Relaxed surfaces of Rb6ZnTl6Ge6 (R-3)

Miller indices refer to the conventional cell with roughly a = 15.3 Å, c = 9.6 Å. A slab's termination, or an adsorbate's site, needn't be the most stable one. Unless it was free, the lattice is the bulk crystal's, which may come from another functional.

A (10-11) slab (12 Ge, 12 Rb, 12 Tl and 2 Zn atoms), relaxed in PBEsol with the first 14 atoms held:
38
Lattice="9.2676 0 0 -2.9866 8.7731 0 0 0 30.7598" pbc="T T F"
Ge -0.614 7.634 12.698
Tl 2.824 1.834 13.166
Ge 6.037 6.834 13.172
Rb 2.168 5.625 13.265
Ge 7.425 0.281 13.651
Tl -0.235 2.903 13.834
Rb 5.556 3.731 14.67
Tl 0.826 0.033 15.092
Rb 1.639 8.608 15.668
Rb -0.716 5.626 16.218
Tl 3.084 5.428 16.794
Rb 7.621 1.73 17.216
Tl 4.144 2.558 18.052
Ge 5.753 5.18 18.235
Rb -1.243 3.887 8.232
Rb 5.38 0.776 8.482
Tl -0.107 0.683 8.958
Rb 1.127 6.215 9.899
Tl -2.214 6.693 10.347
Ge 2.488 0.571 10.498
Rb 4.674 3.928 10.84
Ge 0.901 2.771 10.938
Tl 4.095 7.799 11.029
Ge 7.546 1.993 11.412
Zn 0.323 0.433 12.062
Ge 4.372 7.429 18.583
Tl 1.062 3.835 18.764
Rb -1.383 8.77 18.766
Ge 1.774 6.883 19.159
Zn 3.705 5.16 19.828
Ge 5.581 3.388 20.368
Ge 2.97 2.835 20.91
Tl 6.44 6.241 20.904
Ge 1.599 5.194 21.316
Tl 3.594 7.72 21.48
Rb -0.76 2.747 21.862
Rb 0.256 8.292 22.311
Tl 4.236 4.69 22.906

A (10-11) slab (12 Ge, 12 Rb, 12 Tl and 2 Zn atoms), relaxed in PBEsol with the first 16 atoms held:
38
Lattice="9.2676 0 0 -2.9866 8.7731 0 0 0 30.7853" pbc="T T F"
Tl 2.824 1.834 12.615
Ge 6.037 6.834 12.622
Rb 2.168 5.625 12.715
Ge 7.425 0.281 13.1
Tl -0.235 2.903 13.283
Rb 5.556 3.731 14.12
Tl 0.826 0.033 14.542
Rb 1.639 8.608 15.117
Rb -0.716 5.626 15.668
Tl 3.084 5.428 16.244
Rb 7.621 1.73 16.665
Tl 4.144 2.558 17.502
Ge 5.753 5.18 17.685
Rb -1.245 8.61 18.07
Tl 1.086 3.627 18.17
Ge 4.154 7.4 18.163
Rb 5.45 0.993 8.155
Tl -0.186 0.983 8.412
Rb 0.845 5.886 9.065
Tl -2.297 6.837 9.668
Ge 2.454 0.598 9.947
Rb 4.85 4.097 10.356
Ge 0.886 2.807 10.477
Tl 4.029 7.815 10.495
Ge 7.515 2.016 10.945
Zn 0.295 0.429 11.491
Ge -0.647 7.609 12.093
Ge 1.57 6.625 18.692
Zn 3.615 5.032 19.294
Ge 5.662 3.446 19.841
Ge 3.024 2.654 20.308
Tl 6.162 6.42 20.29
Rb 8.327 1.364 20.429
Ge 1.456 4.863 20.838
Tl 3.22 7.398 21.117
Rb 0.078 8.348 21.72
Tl 4.095 4.478 22.374
Rb 7.727 4.468 22.63

A (11-20) slab (12 Ge, 12 Rb, 12 Tl and 2 Zn atoms), relaxed in PBEsol with the first 18 atoms held:
38
Lattice="9.2676 0 0 3.2943 8.9855 0 0 0 31.1495" pbc="T T F"
Tl 3.765 2.845 12.459
Ge 4.13 5.762 12.737
Tl 6.823 1.723 13.036
Rb 1.032 0.581 13.318
Ge 8.346 4.216 13.469
Tl 6.799 6.873 13.688
Rb 10.599 7.266 14.153
Ge 5.729 4.214 14.399
Rb 1.86 3.675 15.485
Rb 4.42 0.818 15.664
Ge 0.552 0.278 16.75
Rb 8.244 6.212 16.997
Tl 2.776 6.605 17.462
Ge 7.203 0.276 17.681
Rb 5.249 3.912 17.831
Tl 8.725 2.769 18.114
Ge 5.445 7.716 18.412
Tl 2.516 1.648 18.69
Rb 7.971 7.851 8.095
Ge 6.807 4.748 9.209
Rb 1.935 2.705 9.305
Tl 5.67 2.097 9.87
Ge 4.252 4.891 10.154
Rb 11.602 8.177 10.254
Tl 5.82 7.331 10.684
Ge 8.34 3.146 10.884
Tl 8.864 6.034 11.114
Zn 6.276 4.48 11.804
Zn 0.005 0.013 19.345
Tl 9.978 7.444 20.036
Ge 7.208 1.346 20.265
Tl 3.755 6.147 20.465
Rb 7.24 5.301 20.896
Ge 5.323 8.587 20.995
Tl 9.879 2.396 21.28
Rb 4.346 1.788 21.844
Ge 12.036 8.73 21.941
Rb 10.872 5.627 23.055

A (01-12) slab (18 Ge, 18 Rb, 18 Tl and 3 Zn atoms), relaxed in PBEsol with the first 27 atoms held:
57
Lattice="9.2676 0 0 0 15.0709 0 0 0 30.4329" pbc="T T F"
Rb 8.244 2.346 12.443
Tl 8.797 8.188 12.372
Tl 3.837 13.842 12.447
Tl 2.776 1.881 12.836
Tl 6.799 5.655 13.104
Rb 1.331 5.19 13.497
Tl 5.739 8.764 13.493
Tl 0.778 14.419 13.568
Ge 5.445 0.93 13.947
Rb 8.141 11.392 14.398
Rb 2.262 9.047 14.636
Ge 2.742 12.479 14.938
Ge 5.359 13.409 14.94
Zn 3.294 0 15.216
Ge 1.23 1.662 15.493
Ge 3.846 2.592 15.495
Rb 4.327 6.024 15.797
Rb 7.715 3.678 16.034
Ge 1.144 14.141 16.486
Tl 5.811 0.652 16.864
Tl 0.85 6.307 16.94
Rb 5.257 9.881 16.935
Tl 9.057 9.416 17.329
Tl 3.813 13.19 17.597
Tl 2.752 1.229 17.986
Rb 7.612 12.725 17.99
Tl 7.059 6.883 18.061
Rb 0.925 6.231 7.347
Tl 6.879 6.348 7.836
Rb 2.452 9.959 8.108
Tl 6.047 9.597 8.253
Tl 4.009 6.969 8.977
Ge 8.619 8.541 9.461
Rb 2.955 3.785 10
Ge 5.984 4.991 10.373
Ge 8.507 5.892 10.428
Zn 6.414 7.578 10.63
Ge 4.365 9.244 10.958
Ge 6.98 10.129 11.02
Rb 6.971 13.523 11.343
Rb 1.567 11.193 11.597
Ge 4.213 6.659 11.906
Ge 2.375 8.412 18.527
Rb 5.021 3.878 18.836
Rb 8.885 1.548 19.089
Ge 8.876 4.942 19.413
Ge 2.224 5.827 19.475
Zn 0.175 7.493 19.803
Ge 7.349 9.179 20.004
Ge 0.605 10.08 20.06
Rb 3.634 11.286 20.433
Ge 7.237 6.53 20.972
Tl 2.58 8.102 21.456
Tl 0.542 5.474 22.18
Rb 4.137 5.112 22.325
Tl 8.977 8.722 22.597
Rb 5.664 8.84 23.086

A (2-1-13) slab (24 Ge, 24 Rb, 24 Tl and 4 Zn atoms), relaxed in PBEsol with the first 42 atoms held:
76
Lattice="9.2676 0 0 -2.9866 23.0485 0 0 0 31.0686" pbc="T T F"
Tl 2.516 0.961 12.617
Tl 3.765 7.306 12.576
Ge -0.836 8.932 12.639
Ge 4.13 22.383 12.554
Rb 7.313 14.289 13.461
Tl 8.725 1.745 13.605
Ge 6.833 10.863 13.833
Rb -1.024 18.293 13.825
Tl -2.468 21.668 13.829
Rb 1.86 4.499 13.98
Ge 4.216 9.95 14.013
Ge 8.346 6.583 14.118
Zn 6.281 8.267 14.065
Rb 1.434 12.034 14.151
Ge 5.729 5.67 14.298
Tl 2.776 17.914 14.302
Rb 1.331 21.288 14.306
Tl 3.837 14.789 14.526
Rb 5.249 2.245 14.67
Ge 4.13 7.602 15.492
Tl 0.778 15.572 15.514
Tl -0.47 9.228 15.555
Ge 5.445 17.198 15.577
Rb 4.327 22.555 16.398
Tl 5.739 10.011 16.542
Rb 8.244 3.512 16.763
Tl 6.799 6.886 16.767
Ge 3.846 19.13 16.771
Rb -1.126 12.766 16.918
Zn 3.294 16.533 17.003
Ge 1.23 18.217 16.95
Ge 5.359 14.849 17.056
Rb -1.553 20.301 17.088
Tl 2.776 3.132 17.239
Rb 1.331 6.506 17.243
Ge 2.742 13.937 17.235
Tl 3.837 0.007 17.464
Rb 2.262 10.511 17.608
Ge 1.144 15.868 18.429
Tl 0.778 0.79 18.452
Ge 5.445 2.417 18.515
Tl 5.811 17.494 18.492
Rb 5.341 1.797 8.133
Rb 0.83 21.059 8.112
Tl 8.926 1.463 8.327
Tl -2.494 21.258 8.578
Tl 3.9 22.1 9.626
Ge 2.256 0.683 9.696
Rb 0.581 5.919 10.617
Ge 0.643 2.545 10.903
Ge 7.275 1.665 11.071
Rb 2.172 9.895 11.053
Rb 2.956 19.088 11.113
Zn -2.925 23.03 11.071
Ge -0.82 21.351 11.186
Rb 4.573 3.793 11.281
Tl 5.821 9.8 11.285
Ge 5.915 20.451 11.345
Tl 6.722 6.624 11.552
Tl 2.854 18.176 19.516
Ge 3.66 4.349 19.724
Tl 3.755 15 19.784
Rb 5.002 21.007 19.788
Ge 1.128 3.449 19.882
Ge 5.287 0.087 19.997
Zn 3.233 1.77 19.998
Rb 6.62 5.712 19.956
Rb -1.864 14.905 20.016
Ge -0.336 22.254 20.166
Rb -0.274 18.881 20.452
Ge 1.038 1.068 21.372
Tl 5.675 2.7 21.443
Tl 2.802 3.542 22.49
Tl 3.636 0.289 22.742
Rb 4.234 23.003 22.936
Rb 8.745 3.741 22.956
